Relaxed structures: P-4m2 AlInP2(001) [zincblende (100)] on P63/mmc CuScO2(11-22)

4 cells of AlInP2(001) on 1 of CuScO2(11-22), with [1-10] along [1-100]; the film is strained by +4.5% and −1.6% in the plane and −1.4% along its normal. The learned potential PET-MAD placed the film on the substrate, for up to three pairs of terminations. DFT then relaxed up to 6 Å on each side of the interface, with the rest of the substrate held and the rest of the film rigid, and the same atoms of each slab alone.

The interface (16 Al, 24 Cu, 16 In, 48 O, 32 P and 24 Sc atoms), relaxed in r2SCAN+rVV10:
160
Lattice="5.5636 0 0 0 11.8228 0 0 0 53.76" pbc="T T F"
O 4.513 3.872 7.306
O 3.88 9.638 7.324
Sc 2.819 4.639 7.657
Sc 0 10.66 7.705
O 1.131 5.778 7.832
Cu 4.267 7.887 7.829
O 1.731 11.648 7.829
Cu 1.057 7.474 8.363
Cu 1.812 1.518 8.452
O 1.848 3.305 8.811
O 0.945 9.256 8.801
Sc 5.545 4.376 8.87
Sc 2.788 10.311 8.95
O 3.688 5.344 9.382
O 4.651 11.262 9.368
Cu 4.658 1.198 9.888
Cu 3.642 7.057 9.975
O 4.635 2.954 10.332
O 3.716 8.846 10.354
Sc 2.768 3.892 10.639
Sc 0.011 9.823 10.668
O 0.945 4.902 10.889
O 1.857 10.805 10.87
Cu 1.85 0.743 11.356
Cu 0.963 6.645 11.391
O 1.852 2.489 11.892
O 0.93 8.411 11.883
Sc 0 3.508 12.108
Sc 2.779 9.418 12.14
O 3.709 4.473 12.423
O 4.636 10.384 12.423
Cu 4.636 0.317 12.919
Cu 3.709 6.228 12.919
O 4.636 2.073 13.415
O 3.709 7.984 13.415
Sc 2.782 3.054 13.692
Sc 0 8.966 13.692
O 0.927 4.036 13.969
O 1.855 9.947 13.969
Cu 0.927 5.792 14.465
Cu 1.855 11.703 14.465
O 1.855 1.637 14.96
O 0.927 7.548 14.96
Sc 0 2.618 15.237
Sc 2.782 8.53 15.237
O 3.709 3.6 15.515
O 4.636 9.511 15.515
Cu 3.709 5.356 16.01
Cu 4.636 11.267 16.01
O 4.636 1.2 16.506
O 3.709 7.112 16.506
Sc 2.782 2.182 16.783
Sc 0 8.093 16.783
O 0.927 3.163 17.06
O 1.855 9.075 17.06
Cu 0.927 4.919 17.556
Cu 1.855 10.831 17.556
O 1.855 0.764 18.052
O 0.927 6.675 18.052
Sc 0 1.745 18.329
Sc 2.782 7.657 18.329
O 3.709 2.727 18.606
O 4.636 8.638 18.606
Cu 3.709 4.483 19.102
Cu 4.636 10.394 19.102
O 4.659 0.321 19.6
O 3.693 6.233 19.58
Sc 2.797 1.301 19.882
Sc 5.55 7.217 19.856
O 1.842 8.2 20.148
O 0.938 2.298 20.155
Cu 0.906 4.049 20.658
Cu 1.853 9.953 20.658
O 0.878 5.811 21.132
O 1.88 11.71 21.128
Sc 0.033 0.873 21.424
Sc 2.745 6.753 21.369
O 4.584 7.792 21.632
O 3.744 1.854 21.659
Cu 3.69 3.608 22.143
Cu 4.669 9.547 22.122
O 3.679 5.35 22.698
O 4.706 11.264 22.724
Sc 2.845 0.386 23.01
Sc 5.496 6.444 22.972
O 1.023 1.476 23.228
O 1.817 7.366 23.174
Cu 1.743 9.17 23.445
Cu 1.032 3.255 23.606
O 0.961 4.999 24.065
O 1.754 10.838 24.091
Sc 2.737 5.922 24.423
Sc 0.063 0.115 24.533
O 3.935 1.229 24.53
O 4.357 7.199 24.56
In 2.928 2.628 25.641
In 3.23 8.765 25.561
Cu 0.01 5.945 25.764
P 4.27 4.45 26.703
P 1.513 7.267 26.728
P 4.548 10.48 26.677
P 1.248 1.244 26.771
Al 0.07 2.874 28.019
Al 0.167 8.838 27.987
Al 2.881 11.736 27.96
Al 2.87 5.84 28.068
P 4.229 1.411 29.285
P 1.453 4.364 29.297
P 4.315 7.341 29.263
P 1.54 10.273 29.3
In 2.865 2.894 30.819
In 0.093 5.858 30.824
In 2.91 8.783 30.818
In 0.101 11.761 30.795
P 1.492 1.413 32.346
P 4.273 4.369 32.346
P 1.492 7.325 32.346
P 4.273 10.28 32.346
Al 0.101 2.891 33.622
Al 2.882 5.847 33.622
Al 0.101 8.803 33.622
Al 2.882 11.758 33.622
P 4.273 1.413 34.898
P 1.492 4.369 34.898
P 4.273 7.325 34.898
P 1.492 10.28 34.898
In 2.882 2.891 36.426
In 0.101 5.847 36.426
In 2.882 8.803 36.426
In 0.101 11.758 36.426
P 1.492 1.413 37.954
P 4.273 4.369 37.954
P 1.492 7.325 37.954
P 4.273 10.28 37.954
Al 0.101 2.891 39.23
Al 2.882 5.847 39.23
Al 0.101 8.803 39.23
Al 2.882 11.758 39.23
P 4.273 1.413 40.506
P 1.492 4.369 40.506
P 4.273 7.325 40.506
P 1.492 10.28 40.506
In 2.882 2.891 42.034
In 0.101 5.847 42.034
In 2.882 8.803 42.034
In 0.101 11.758 42.034
P 1.476 1.407 43.555
P 4.292 4.373 43.558
P 1.476 7.319 43.555
P 4.292 10.285 43.558
Al 2.883 5.847 44.839
Al 2.883 11.758 44.839
Al 0.105 2.89 44.873
Al 0.105 8.802 44.873
P 4.026 1.634 46.196
P 1.738 4.156 46.199
P 4.026 7.546 46.196
P 1.738 10.067 46.199
In 0.092 5.844 46.477
In 0.092 11.755 46.477

The strained slab of P-4m2 AlInP2(001) [zincblende (100)] alone (16 Al, 16 In and 32 P atoms), relaxed in r2SCAN+rVV10:
64
Lattice="5.5636 0 0 0 11.8228 0 0 0 33.6" pbc="T T F"
In 2.893 2.905 6.696
In 2.892 8.816 6.694
P 1.254 1.214 7.031
P 4.533 4.596 7.029
P 1.253 7.125 7.029
P 4.532 10.507 7.028
Al 0.112 2.906 8.391
Al 2.893 5.861 8.351
Al 0.111 8.817 8.39
Al 2.893 11.772 8.351
P 4.269 1.43 9.665
P 1.518 4.38 9.667
P 4.269 7.341 9.665
P 1.518 10.291 9.666
In 2.892 2.903 11.203
In 0.11 5.859 11.186
In 2.892 8.814 11.202
In 0.11 11.77 11.186
P 1.502 1.424 12.725
P 4.284 4.38 12.725
P 1.502 7.335 12.725
P 4.284 10.291 12.725
Al 0.111 2.902 14.001
Al 2.893 5.857 14.001
Al 0.111 8.813 14.001
Al 2.893 11.769 14.001
P 4.284 1.424 15.277
P 1.502 4.38 15.277
P 4.284 7.335 15.277
P 1.502 10.291 15.277
In 2.893 2.902 16.805
In 0.111 5.857 16.805
In 2.893 8.813 16.805
In 0.111 11.769 16.805
P 1.502 1.424 18.333
P 4.284 4.38 18.333
P 1.502 7.335 18.333
P 4.284 10.291 18.333
Al 0.111 2.902 19.609
Al 2.893 5.857 19.609
Al 0.111 8.813 19.609
Al 2.893 11.769 19.609
P 4.284 1.424 20.885
P 1.502 4.38 20.885
P 4.284 7.335 20.885
P 1.502 10.291 20.885
In 2.893 2.902 22.413
In 0.111 5.857 22.413
In 2.893 8.813 22.413
In 0.111 11.769 22.413
P 1.486 1.418 23.934
P 4.303 4.384 23.936
P 1.486 7.329 23.934
P 4.303 10.295 23.936
Al 2.893 5.857 25.218
Al 2.893 11.769 25.218
Al 0.115 2.901 25.252
Al 0.115 8.812 25.252
P 4.037 1.645 26.575
P 1.749 4.167 26.578
P 4.037 7.556 26.575
P 1.749 10.078 26.578
In 0.102 5.854 26.856
In 0.102 11.766 26.856

The interface (16 Al, 24 Cu, 16 In, 48 O, 32 P and 24 Sc atoms), relaxed in r2SCAN+rVV10:
160
Lattice="5.5636 0 0 0 11.8228 0 0 0 53.76" pbc="T T F"
O 4.543 3.931 6.745
Sc 2.82 4.625 7.115
O 1.181 5.812 7.339
Cu 1.123 7.498 7.959
O 1.849 3.303 8.27
Sc 5.557 4.463 8.306
O 1.054 9.278 8.32
Sc 2.765 10.222 8.686
Cu 1.174 1.664 8.844
O 3.693 5.338 8.837
O 4.47 11.265 8.852
Cu 3.62 7.079 9.345
Cu 4.479 1.16 9.385
O 4.62 2.931 9.797
O 3.703 8.849 9.792
Sc 5.55 9.865 9.964
Sc 2.771 3.968 10.093
O 0.931 4.913 10.367
O 1.854 10.834 10.369
Cu 0.945 6.681 10.815
Cu 1.916 0.735 10.929
O 1.852 2.501 11.35
O 0.919 8.442 11.328
Sc 5.552 3.533 11.573
Sc 2.78 9.374 11.651
O 3.703 4.476 11.904
O 4.625 10.382 11.882
Cu 4.606 0.314 12.383
Cu 3.703 6.229 12.379
O 4.636 2.073 12.866
O 3.709 7.984 12.866
Sc 2.782 3.054 13.143
Sc 0 8.966 13.143
O 0.927 4.036 13.421
O 1.855 9.947 13.421
Cu 0.927 5.792 13.916
Cu 1.855 11.703 13.916
O 1.855 1.637 14.412
O 0.927 7.548 14.412
Sc 0 2.618 14.689
Sc 2.782 8.53 14.689
O 3.709 3.6 14.966
O 4.636 9.511 14.966
Cu 3.709 5.356 15.462
Cu 4.636 11.267 15.462
O 4.636 1.2 15.958
O 3.709 7.112 15.958
Sc 2.782 2.182 16.235
Sc 0 8.093 16.235
O 0.927 3.163 16.512
O 1.855 9.075 16.512
Cu 0.927 4.919 17.008
Cu 1.855 10.831 17.008
O 1.855 0.764 17.503
O 0.927 6.675 17.503
Sc 0 1.745 17.78
Sc 2.782 7.657 17.78
O 3.709 2.727 18.058
O 4.636 8.638 18.058
Cu 3.709 4.483 18.553
Cu 4.636 10.394 18.553
O 4.636 0.328 19.049
O 3.709 6.239 19.049
Sc 2.782 1.309 19.326
Sc 0 7.221 19.326
O 0.927 2.291 19.603
O 1.855 8.202 19.603
Cu 0.924 4.047 20.105
Cu 1.823 9.961 20.087
O 0.933 5.804 20.596
O 1.827 11.718 20.564
Sc 5.544 0.885 20.855
Sc 2.791 6.781 20.862
O 3.701 1.866 21.112
O 4.649 7.78 21.125
Cu 3.74 3.632 21.588
Cu 4.7 9.529 21.593
O 3.763 5.39 22.117
O 4.646 11.251 22.155
Sc 0.031 6.428 22.418
Sc 2.735 0.336 22.457
O 1.894 7.37 22.648
O 0.903 1.429 22.716
Cu 0.931 3.208 23.102
Cu 1.711 9.125 23.122
O 0.99 4.945 23.631
O 1.658 10.855 23.599
Sc 5.515 0.059 23.896
O 3.804 1.123 23.955
Cu 3.943 2.92 24.049
Sc 2.844 5.952 23.968
O 4.692 7.027 24.266
O 3.88 4.463 25.059
Cu 0.073 8.488 25.281
Sc 0.082 5.516 25.42
O 1.722 6.719 25.477
In 3.051 2.73 26.41
In 2.834 8.116 26.563
P 1.096 9.796 27.001
P 4.415 0.775 27.09
P 1.183 3.972 27.381
P 4.432 6.597 27.582
Al 2.772 11.303 28.332
Al 5.556 2.275 28.585
Al 0.05 8.322 28.641
Al 2.748 5.304 28.685
P 1.433 0.837 29.803
P 4.109 9.816 29.753
P 4.168 3.784 29.874
P 1.426 6.845 29.93
In 5.551 11.226 31.335
In 2.764 2.331 31.38
In 5.557 5.315 31.369
In 2.839 8.323 31.387
P 4.176 0.885 32.899
P 1.394 3.841 32.899
P 4.176 6.797 32.899
P 1.394 9.752 32.899
Al 0.003 2.363 34.175
Al 2.785 5.319 34.175
Al 0.003 8.274 34.175
Al 2.785 11.23 34.175
P 1.394 0.885 35.452
P 4.176 3.841 35.452
P 1.394 6.797 35.452
P 4.176 9.752 35.452
In 2.785 2.363 36.98
In 0.003 5.319 36.98
In 2.785 8.274 36.98
In 0.003 11.23 36.98
P 4.176 0.885 38.507
P 1.394 3.841 38.507
P 4.176 6.797 38.507
P 1.394 9.752 38.507
Al 0.003 2.363 39.783
Al 2.785 5.319 39.783
Al 0.003 8.274 39.783
Al 2.785 11.23 39.783
P 1.394 0.885 41.06
P 4.176 3.841 41.06
P 1.394 6.797 41.06
P 4.176 9.752 41.06
In 2.785 2.363 42.588
In 0.003 5.319 42.588
In 2.785 8.274 42.588
In 0.003 11.23 42.588
P 4.195 0.881 44.111
P 1.379 3.847 44.109
P 4.195 6.792 44.111
P 1.379 9.758 44.109
Al 0.007 2.364 45.427
Al 2.786 5.319 45.393
Al 0.007 8.275 45.427
Al 2.786 11.23 45.393
P 3.929 3.62 46.749
P 3.929 9.531 46.749
P 1.641 1.098 46.752
P 1.641 7.01 46.752
In 5.558 5.322 47.03
In 5.558 11.233 47.03

The interface (16 Al, 24 Cu, 16 In, 48 O, 32 P and 24 Sc atoms), relaxed in r2SCAN+rVV10:
160
Lattice="5.5636 0 0 0 11.8228 0 0 0 53.76" pbc="T T F"
O 3.501 6.307 6.654
Cu 3.729 7.98 7.221
O 3.842 9.775 7.567
Sc 2.604 5.26 7.874
Sc 5.543 10.725 7.964
O 0.756 5.833 8.191
O 1.69 11.762 8.168
Cu 0.7 7.591 8.558
Cu 1.738 1.654 8.732
O 1.816 3.46 9.016
O 0.9 9.337 9.046
Sc 2.766 10.338 9.209
Sc 0.064 4.545 9.501
O 3.706 5.349 9.63
O 4.62 11.309 9.643
Cu 3.751 7.144 10.069
Cu 4.682 1.225 10.161
O 4.667 2.988 10.593
O 3.706 8.894 10.59
Sc 2.805 3.872 10.858
Sc 5.557 9.844 10.913
O 0.98 4.925 11.233
O 1.845 10.821 11.151
Cu 1.839 0.753 11.631
Cu 0.955 6.679 11.715
O 1.855 2.506 12.146
O 0.923 8.438 12.146
Sc 2.782 9.416 12.388
Sc 0 3.479 12.456
O 3.709 4.473 12.692
O 4.636 10.384 12.692
Cu 4.636 0.317 13.188
Cu 3.709 6.228 13.188
O 4.636 2.073 13.684
O 3.709 7.984 13.684
Sc 2.782 3.054 13.961
Sc 0 8.966 13.961
O 0.927 4.036 14.238
O 1.855 9.947 14.238
Cu 0.927 5.792 14.734
Cu 1.855 11.703 14.734
O 1.855 1.637 15.229
O 0.927 7.548 15.229
Sc 0 2.618 15.506
Sc 2.782 8.53 15.506
O 3.709 3.6 15.784
O 4.636 9.511 15.784
Cu 3.709 5.356 16.279
Cu 4.636 11.267 16.279
O 4.636 1.2 16.775
O 3.709 7.112 16.775
Sc 2.782 2.182 17.052
Sc 0 8.093 17.052
O 0.927 3.163 17.329
O 1.855 9.075 17.329
Cu 0.927 4.919 17.825
Cu 1.855 10.831 17.825
O 1.855 0.764 18.321
O 0.927 6.675 18.321
Sc 0 1.745 18.598
Sc 2.782 7.657 18.598
O 3.709 2.727 18.875
O 4.636 8.638 18.875
Cu 3.709 4.483 19.371
Cu 4.636 10.394 19.371
O 4.683 0.328 19.864
O 3.66 6.231 19.886
Sc 2.83 1.323 20.089
Sc 5.508 7.205 20.169
O 0.983 2.301 20.389
O 1.804 8.157 20.422
Cu 1.865 9.916 20.822
Cu 0.924 4.035 20.923
O 1.914 11.671 21.268
O 0.821 5.774 21.43
Sc 0.102 0.922 21.683
Sc 2.673 6.756 21.709
O 3.79 1.821 21.936
O 4.547 7.702 22.027
Cu 3.58 3.57 22.393
Cu 4.65 9.478 22.494
O 4.852 11.279 22.917
Sc 2.934 0.202 22.965
O 3.485 5.293 22.954
Sc 5.364 6.192 23.271
O 1.196 1.277 23.447
O 1.666 7.244 23.574
Cu 1.074 3.036 23.84
Cu 2.071 8.975 24.037
O 2.328 10.757 24.337
O 0.839 4.727 24.439
Sc 0.535 11.44 24.657
Sc 2.495 5.915 24.799
O 4.389 6.452 25.097
O 5.391 9.761 25.258
Cu 4.123 8.301 25.571
In 5.261 4.857 26.378
P 3.548 3.218 27.097
P 1.046 0.526 27.262
In 5.05 10.458 27.267
P 1.265 6.44 27.394
P 3.287 8.831 27.587
Al 5.057 1.918 28.515
Al 2.404 4.74 28.617
Al 5.106 7.626 28.709
Al 2.256 10.72 28.702
P 3.706 0.397 29.888
P 0.931 3.296 29.875
P 3.757 6.163 29.995
P 0.855 9.228 29.975
In 2.285 1.83 31.445
In 2.329 7.707 31.441
In 5.149 4.715 31.486
In 5.038 10.722 31.475
P 0.916 0.335 32.993
P 3.698 3.29 32.993
P 0.916 6.246 32.993
P 3.698 9.202 32.993
Al 5.089 1.812 34.27
Al 2.307 4.768 34.27
Al 5.089 7.724 34.27
Al 2.307 10.679 34.27
P 3.698 0.335 35.546
P 0.916 3.29 35.546
P 3.698 6.246 35.546
P 0.916 9.202 35.546
In 2.307 1.812 37.074
In 5.089 4.768 37.074
In 2.307 7.724 37.074
In 5.089 10.679 37.074
P 0.916 0.335 38.601
P 3.698 3.29 38.601
P 0.916 6.246 38.601
P 3.698 9.202 38.601
Al 5.089 1.812 39.878
Al 2.307 4.768 39.878
Al 5.089 7.724 39.878
Al 2.307 10.679 39.878
P 3.698 0.335 41.154
P 0.916 3.29 41.154
P 3.698 6.246 41.154
P 0.916 9.202 41.154
In 2.307 1.812 42.682
In 5.089 4.768 42.682
In 2.307 7.724 42.682
In 5.089 10.679 42.682
P 0.935 0.339 44.205
P 3.683 3.284 44.203
P 0.935 6.25 44.205
P 3.683 9.195 44.203
Al 5.09 1.812 45.487
Al 2.311 4.767 45.521
Al 5.09 7.724 45.487
Al 2.311 10.679 45.521
P 3.945 0.122 46.847
P 0.669 3.511 46.843
P 3.945 6.033 46.847
P 0.669 9.423 46.843
In 2.299 1.809 47.124
In 2.299 7.721 47.124
